Relaxed structures from a DFT study of gaseous NBr3; name: nitrogen tribromide

They can include metastable forms and fragments. An ion may have rearranged or come apart. Learned potentials proposed many of the starting structures.

The neutral form of NBr3 (3 Br and 1 N atoms, singlet), relaxed in ωB97X-D3(BJ):
4
pbc="F F F"
N -0.29 -0.076 0.387
Br 1.263 0.859 0.912
Br -1.194 0.942 -0.921
Br 0.221 -1.725 -0.378

The cation of NBr3 (3 Br and 1 N atoms, charge +1, doublet), relaxed in ωB97X-D3(BJ):
4
pbc="F F F"
N 0 0 0
Br 1.168 0.855 1.075
Br -1.321 0.922 -0.81
Br 0.153 -1.777 -0.266

The anion of NBr3 (3 Br and 1 N atoms, charge -1, doublet), relaxed in ωB97X-D3(BJ):
4
pbc="F F F"
N -0.013 -0.288 -0.586
Br 1.524 1.622 0.316
Br -1.763 0.374 -0.355
Br 0.252 -1.708 0.625
